Relaxed surfaces of Ba4SiP2Li3 (Pm)

Miller indices refer to the conventional cell with roughly a = 8.0 Å, b = 4.6 Å, c = 17.6 Å, beta = 98.6°. A slab's termination, or an adsorbate's site, needn't be the most stable one. Unless it was free, the lattice is the bulk crystal's, which may come from another functional.

A (001) slab (8 Ba, 6 Li, 4 P and 2 Si atoms), relaxed in RPBE:
20
Lattice="4.6021 0 0 0 7.9517 0 0 0 28.7493" pbc="T T F"
Ba 2.301 4.013 7.837
Ba 0 7.94 7.847
Si 2.301 1.343 9.765
Li 0 2.717 9.944
P 0 5.312 9.86
Li 2.301 6.593 9.993
Ba 0 0.015 12.144
Ba 2.301 3.976 12.208
Li 2.301 1.328 14.34
P 0 2.656 14.366
Li 0 5.304 14.408
P 2.301 6.632 14.387
Ba 0 7.95 16.539
Ba 2.301 3.992 16.602
Li 0 2.619 18.756
Li 2.301 6.692 18.804
P 2.301 1.337 18.891
Si 0 5.319 18.989
Ba 0 0.038 20.909
Ba 2.301 3.965 20.903

A (001) slab with N added as an adsorbate (16 Ba, 12 Li, 1 N, 8 P and 4 Si atoms), relaxed in RPBE with the first 28 atoms held:
41
Lattice="4.6021 7.9517 0 -4.6021 7.9517 0 0 0 28.7493" pbc="T T F"
Ba -2.301 4.013 6.587
Ba 2.301 4.013 6.587
Ba 0 7.94 6.597
Ba 0 15.892 6.597
Si -2.301 9.294 8.515
Si 2.301 9.294 8.515
P 0 5.312 8.61
P 0 13.264 8.61
Li 0 2.717 8.694
Li -2.301 6.593 8.743
Li 2.301 6.593 8.743
Li 0 10.668 8.694
Ba 0 0.015 10.894
Ba 0 7.967 10.894
Ba -2.301 3.976 10.958
Ba 2.301 3.976 10.958
P 0 2.656 13.116
P -2.301 6.632 13.137
P 2.301 6.632 13.137
Li -2.301 9.279 13.09
Li 2.301 9.279 13.09
P 0 10.608 13.116
Li 0 5.304 13.158
Li 0 13.256 13.158
Ba 0 -0.001 15.289
Ba 0 7.95 15.289
Ba -2.301 3.992 15.352
Ba 2.301 3.992 15.352
Li 0 2.581 17.428
Li -2.313 6.698 17.513
Li 2.314 6.698 17.513
Si 0 5.309 17.6
Li 0 10.57 17.629
P -2.335 9.266 17.654
P 2.335 9.266 17.653
Si 0 13.282 17.78
N -0.001 5.398 19.47
Ba 0 0.046 19.571
Ba 0 7.873 19.647
Ba -2.145 4.02 19.665
Ba 2.145 4.02 19.665
